Relaxed structures from a DFT study of S on N's site at the I1 stacking fault on (0001) in GaN (P63mc)

They can include metastable forms and reference structures, such as a clean host or a free molecule. Learned potentials proposed many of the starting structures, and made any amorphous part.

A guest at one site (Ga108N107S, charge +1), relaxed in r2SCAN:
216
Lattice="9.551 -5.5143 0 0 11.0286 0 -1.5918 0.9191 23.3344" pbc="T T T"
N 4.775 -2.757 1.934
N 7.907 -2.762 1.945
N 3.214 -0.043 1.945
N 6.378 -0.006 1.948
S 1.592 2.757 1.919
N 4.828 2.753 1.945
N 7.959 2.757 1.934
N 6.356 5.508 1.948
N -0.022 5.562 1.945
N 3.205 5.562 1.945
N 1.592 8.284 1.948
N -0.031 10.986 1.945
Ga 4.809 -0.951 2.595
Ga 1.592 -0.914 2.601
Ga 7.963 -0.921 2.601
Ga 6.412 1.825 2.595
Ga 4.771 4.593 2.601
Ga 7.925 4.563 2.595
Ga 6.322 7.34 2.595
Ga -0.012 7.398 2.595
Ga 3.195 7.398 2.595
Ga 9.312 -3.814 2.692
Ga 3.422 1.7 2.692
Ga 1.592 4.871 2.692
N 1.592 -0.915 4.55
N 4.78 -0.923 4.546
N 7.963 -0.921 4.55
N 6.372 1.836 4.546
N 4.772 4.593 4.55
N 7.955 4.592 4.546
N -0.001 7.358 4.546
N 3.184 7.358 4.546
N 6.362 7.35 4.546
N -0.027 1.823 4.589
N 3.21 1.823 4.589
N 1.592 4.626 4.589
Ga 4.775 -2.757 5.203
Ga 7.936 -2.749 5.223
Ga 3.187 -0.024 5.223
Ga 6.367 0 5.198
Ga 1.592 2.757 5.18
Ga 4.798 2.766 5.223
Ga 7.959 2.757 5.203
Ga -0.019 5.53 5.223
Ga 3.202 5.53 5.223
Ga 6.367 5.514 5.198
Ga 1.592 8.272 5.198
Ga -0.004 11.005 5.223
N 4.775 -2.757 7.146
N 6.367 0 7.143
N 1.592 2.757 7.126
N 7.959 2.757 7.146
N 6.368 5.515 7.143
N 1.592 8.271 7.143
N 7.954 -2.754 7.157
N 3.184 -0.006 7.157
N 4.78 2.76 7.157
N -0.005 5.517 7.157
N 3.188 5.517 7.157
N 0 11.023 7.157
Ga 4.779 -0.921 7.797
Ga 7.955 -0.917 7.8
Ga 0.001 1.839 7.787
Ga 3.183 1.839 7.787
Ga 6.371 1.836 7.797
Ga 1.592 4.594 7.787
Ga 4.78 4.598 7.8
Ga 7.955 4.594 7.797
Ga 0 7.356 7.797
Ga 3.183 7.357 7.797
Ga 6.364 7.35 7.797
Ga 1.592 10.105 7.8
N 4.777 -0.919 9.739
N 7.958 -0.919 9.742
N 0.001 1.839 9.733
N 3.182 1.839 9.732
N 6.368 1.837 9.739
N 1.592 4.594 9.733
N 4.776 4.596 9.741
N 7.958 4.595 9.739
N 0 7.354 9.739
N 3.183 7.354 9.739
N 6.367 7.351 9.739
N 1.592 10.108 9.741
Ga 4.776 -2.757 10.379
Ga 7.96 -2.758 10.377
Ga -0.001 0.001 10.376
Ga 3.184 0.001 10.376
Ga 6.367 0 10.381
Ga 1.592 2.757 10.376
Ga 4.775 2.756 10.376
Ga 7.959 2.757 10.379
Ga 0.001 5.514 10.377
Ga 3.182 5.514 10.376
Ga 6.367 5.514 10.381
Ga 1.592 8.271 10.381
N 4.776 -2.757 12.327
N 7.96 -2.758 12.326
N 0 0.001 12.325
N 3.183 0.001 12.324
N 6.368 0 12.329
N 1.591 2.757 12.324
N 4.775 2.757 12.324
N 7.959 2.757 12.327
N 0.001 5.514 12.326
N 3.183 5.514 12.325
N 6.367 5.514 12.328
N 1.592 8.271 12.328
Ga 7.959 -4.595 12.967
Ga 3.184 -1.837 12.965
Ga 6.368 -1.839 12.967
Ga 1.592 0.919 12.965
Ga 4.775 0.919 12.965
Ga 7.96 0.919 12.967
Ga 0 3.676 12.966
Ga 3.183 3.676 12.965
Ga 6.367 3.676 12.965
Ga 1.591 6.433 12.967
Ga 4.775 6.433 12.964
Ga 0 9.191 12.964
N 7.958 -4.595 14.917
N 3.184 -1.838 14.914
N 6.367 -1.839 14.917
N 1.592 0.919 14.916
N 4.775 0.919 14.913
N 7.96 0.919 14.917
N 0 3.676 14.918
N 3.184 3.675 14.916
N 6.367 3.676 14.914
N 1.591 6.434 14.917
N 4.775 6.433 14.913
N 0 9.19 14.913
Ga 3.185 -0.001 15.547
Ga 6.366 0.001 15.545
Ga 1.592 2.757 15.55
Ga 4.777 2.756 15.547
Ga 7.959 2.759 15.547
Ga 3.185 5.515 15.545
Ga 6.365 5.513 15.547
Ga 1.592 8.273 15.547
Ga 4.774 8.27 15.547
Ga 0 11.027 15.545
Ga 7.959 -2.757 15.551
Ga 0 5.514 15.551
N 7.958 -2.758 17.507
N 3.187 -0.002 17.5
N 6.364 0.002 17.497
N 1.593 2.756 17.507
N 4.778 2.755 17.5
N 7.959 2.761 17.5
N 0 5.516 17.507
N 3.186 5.516 17.497
N 6.364 5.512 17.5
N 1.592 8.275 17.5
N 4.772 8.269 17.5
N 0 11.025 17.497
Ga 3.183 -1.838 18.135
Ga 6.36 -1.835 18.124
Ga 1.592 0.911 18.124
Ga 4.775 0.919 18.135
Ga 7.952 0.924 18.124
Ga 0 3.676 18.132
Ga 3.191 3.68 18.124
Ga 6.367 3.676 18.135
Ga 1.599 6.438 18.124
Ga 4.776 6.433 18.135
Ga 7.958 6.425 18.124
Ga 0 9.19 18.135
N 3.183 -1.838 20.092
N 6.353 -1.832 20.078
N 1.594 0.903 20.078
N 4.776 0.919 20.093
N 7.947 0.929 20.078
N 0 3.676 20.104
N 3.198 3.682 20.078
N 6.367 3.676 20.092
N 1.604 6.443 20.078
N 4.775 6.433 20.093
N 7.957 6.418 20.078
N 0 9.191 20.093
Ga 7.928 -2.775 20.669
Ga 0 -0.001 20.724
Ga 3.188 -0.004 20.724
Ga 6.367 0 20.724
Ga 1.622 2.739 20.669
Ga 4.781 2.755 20.724
Ga 7.958 2.763 20.724
Ga 0 5.55 20.669
Ga 3.184 5.515 20.724
Ga 6.362 5.511 20.724
Ga 1.592 8.277 20.724
Ga 4.77 8.269 20.724
N 7.926 -2.776 22.629
N 1.624 2.738 22.63
N 0 5.552 22.629
N 0 0.008 22.689
N 3.189 -0.001 22.683
N 6.374 -0.004 22.689
N 4.779 2.753 22.683
N 7.961 2.763 22.683
N 3.177 5.51 22.689
N 6.361 5.513 22.683
N 1.589 8.277 22.683
N 4.772 8.267 22.683
Ga 0 3.676 22.98
Ga 3.183 -1.838 23.312
Ga 6.358 -1.842 23.314
Ga 1.599 0.913 23.314
Ga 4.779 0.917 23.322
Ga 7.958 0.928 23.314
Ga 3.192 3.672 23.314
Ga 6.367 3.676 23.312
Ga 1.593 6.443 23.314
Ga 4.771 6.431 23.322
Ga 7.951 6.428 23.314
Ga 0 9.195 23.322

A guest at one site (Ga108N107S, charge +1), relaxed in r2SCAN:
216
Lattice="9.551 -5.5143 0 0 11.0286 0 -1.5918 0.9191 23.3344" pbc="T T T"
Ga 7.914 -2.744 0.002
Ga 0.004 0.003 0.008
Ga 6.363 0.002 0.008
Ga 9.517 0.033 0.002
Ga 8.004 2.77 0.002
Ga 3.183 5.51 0.008
Ga 6.4 5.547 0.002
Ga 1.58 8.226 0.002
Ga 4.786 8.226 0.002
Ga 3.183 -0.275 0.099
Ga 1.353 2.895 0.099
Ga 5.013 2.895 0.099
N 7.953 -2.755 1.953
N 0.003 0.002 1.957
N 3.183 -0.031 1.996
N 6.363 0.002 1.957
N 1.564 2.773 1.996
N 4.802 2.773 1.996
N 7.964 2.759 1.953
N -0.005 5.518 1.953
N 3.183 5.51 1.957
N 6.371 5.518 1.953
N 1.59 8.266 1.953
N 4.776 8.266 1.953
Ga 6.367 -3.676 2.611
Ga 4.794 -0.934 2.63
Ga 7.959 -0.919 2.606
Ga -0.023 1.83 2.63
Ga 3.183 1.838 2.587
Ga 6.39 1.83 2.63
Ga 1.588 4.619 2.63
Ga 4.779 4.619 2.63
Ga 7.959 4.596 2.606
Ga 0 7.352 2.611
Ga 3.183 7.352 2.606
Ga 1.573 10.094 2.63
N 3.183 1.838 4.534
N 6.367 -3.676 4.553
N 4.78 -0.922 4.564
N 7.96 -0.919 4.551
N -0.005 1.835 4.564
N 6.372 1.835 4.564
N 1.591 4.601 4.564
N 4.775 4.601 4.564
N 7.958 4.595 4.55
N 0 7.352 4.553
N 3.183 7.353 4.55
N 1.587 10.107 4.564
Ga 7.956 -2.755 5.204
Ga 3.183 0.001 5.194
Ga 6.371 -0.002 5.207
Ga 1.592 2.757 5.195
Ga 4.774 2.757 5.194
Ga 7.962 2.76 5.204
Ga -0.004 5.516 5.204
Ga 3.183 5.519 5.207
Ga 6.371 5.516 5.204
Ga 1.592 8.267 5.204
Ga 4.775 8.267 5.204
Ga -0.005 11.026 5.207
N 7.958 -2.756 7.146
N -0.001 0 7.148
N 3.183 0.001 7.139
N 6.368 -0.001 7.148
N 1.593 2.757 7.14
N 4.774 2.757 7.139
N 7.96 2.758 7.146
N -0.001 5.514 7.146
N 3.183 5.515 7.148
N 6.369 5.515 7.146
N 1.592 8.27 7.146
N 4.775 8.27 7.146
Ga 6.367 -3.676 7.788
Ga 1.593 -0.919 7.785
Ga 4.774 -0.919 7.785
Ga 7.959 -0.919 7.79
Ga 0 1.839 7.786
Ga 3.183 1.838 7.785
Ga 6.366 1.839 7.785
Ga 1.591 4.594 7.786
Ga 4.776 4.594 7.785
Ga 7.959 4.595 7.79
Ga 0 7.352 7.788
Ga 3.183 7.352 7.79
N 6.368 -3.676 9.734
N 1.592 -0.919 9.731
N 4.774 -0.919 9.731
N 7.959 -0.919 9.735
N 0 1.839 9.733
N 3.183 1.838 9.732
N 6.366 1.839 9.731
N 1.591 4.595 9.733
N 4.775 4.595 9.731
N 7.959 4.595 9.735
N 0 7.352 9.734
N 3.184 7.352 9.735
Ga 4.775 -2.757 10.368
Ga 7.959 -2.757 10.37
Ga 0.001 0 10.368
Ga 3.183 0 10.368
Ga 6.367 0 10.366
Ga 1.592 2.757 10.37
Ga 4.775 2.758 10.368
Ga 7.959 2.757 10.368
Ga 0 5.514 10.37
Ga 3.184 5.513 10.368
Ga 6.367 5.514 10.367
Ga 1.592 8.272 10.367
N 4.775 -2.757 12.319
N 7.959 -2.756 12.322
N 0.001 0 12.321
N 3.183 0 12.321
N 6.367 0 12.317
N 1.592 2.757 12.323
N 4.775 2.758 12.321
N 7.959 2.757 12.319
N -0.001 5.514 12.322
N 3.184 5.514 12.321
N 6.367 5.514 12.318
N 1.592 8.272 12.318
Ga 6.366 -1.837 12.955
Ga 1.592 0.919 12.958
Ga 4.776 0.918 12.953
Ga 7.957 0.92 12.955
Ga 0 3.676 12.958
Ga 3.184 3.676 12.958
Ga 6.368 3.677 12.955
Ga 1.592 6.435 12.953
Ga 4.777 6.434 12.955
Ga 7.958 6.433 12.953
Ga 0 9.189 12.955
Ga 3.183 9.189 12.955
N 6.364 -1.836 14.908
N 1.592 0.918 14.915
N 4.778 0.918 14.905
N 7.956 0.921 14.908
N -0.002 3.677 14.915
N 3.185 3.677 14.915
N 6.37 3.678 14.908
N 1.592 6.437 14.905
N 4.778 6.435 14.908
N 7.956 6.432 14.905
N 0 9.187 14.908
N 3.183 9.187 14.908
Ga 4.775 -2.757 15.542
Ga 7.951 -2.761 15.531
Ga 3.19 -0.005 15.531
Ga 6.367 0 15.543
Ga 1.592 2.757 15.539
Ga 4.783 2.754 15.531
Ga 7.959 2.757 15.542
Ga -0.001 5.523 15.531
Ga 3.184 5.523 15.531
Ga 6.367 5.514 15.542
Ga 1.592 8.272 15.542
Ga -0.007 11.024 15.531
N 4.775 -2.757 17.499
N 7.944 -2.763 17.486
N 3.196 -0.01 17.486
N 6.366 0.001 17.5
N 1.592 2.757 17.511
N 4.79 2.752 17.486
N 7.959 2.757 17.499
N -0.003 5.53 17.486
N 3.186 5.53 17.486
N 6.368 5.515 17.5
N 1.591 8.271 17.5
N -0.013 11.019 17.486
Ga 7.958 -4.595 18.131
Ga 6.362 -1.836 18.131
Ga 1.591 0.884 18.077
Ga 4.776 0.919 18.131
Ga 7.954 0.923 18.131
Ga -0.031 3.694 18.077
Ga 3.214 3.694 18.077
Ga 6.372 3.679 18.131
Ga 1.591 6.434 18.131
Ga 4.78 6.437 18.131
Ga -0.001 9.185 18.131
Ga 3.184 9.185 18.131
N 1.591 0.881 20.037
N -0.033 3.695 20.037
N 3.216 3.695 20.037
N 7.965 -4.591 20.096
N 6.363 -1.833 20.09
N 4.768 0.923 20.096
N 7.953 0.92 20.09
N 6.37 3.681 20.09
N 1.591 6.426 20.096
N 4.781 6.434 20.09
N 0.002 9.185 20.09
N 3.181 9.185 20.09
Ga 1.591 2.757 20.388
Ga 4.775 -2.757 20.719
Ga 7.95 -2.753 20.721
Ga 3.184 -0.009 20.721
Ga 6.363 0.003 20.73
Ga 4.784 2.761 20.721
Ga 7.959 2.757 20.719
Ga -0.008 5.52 20.721
Ga 3.191 5.52 20.721
Ga 6.371 5.517 20.73
Ga 1.591 8.267 20.73
Ga -0.001 11.019 20.721
N 4.775 -2.757 22.675
N 7.906 -2.752 22.687
N 3.205 -0.048 22.687
N 6.356 0.007 22.69
S 1.591 2.757 22.661
N 4.827 2.762 22.687
N 7.959 2.757 22.675
N 6.378 5.521 22.69
N -0.031 5.557 22.687
N 3.213 5.557 22.687
N 1.591 8.259 22.69
N -0.023 10.981 22.687
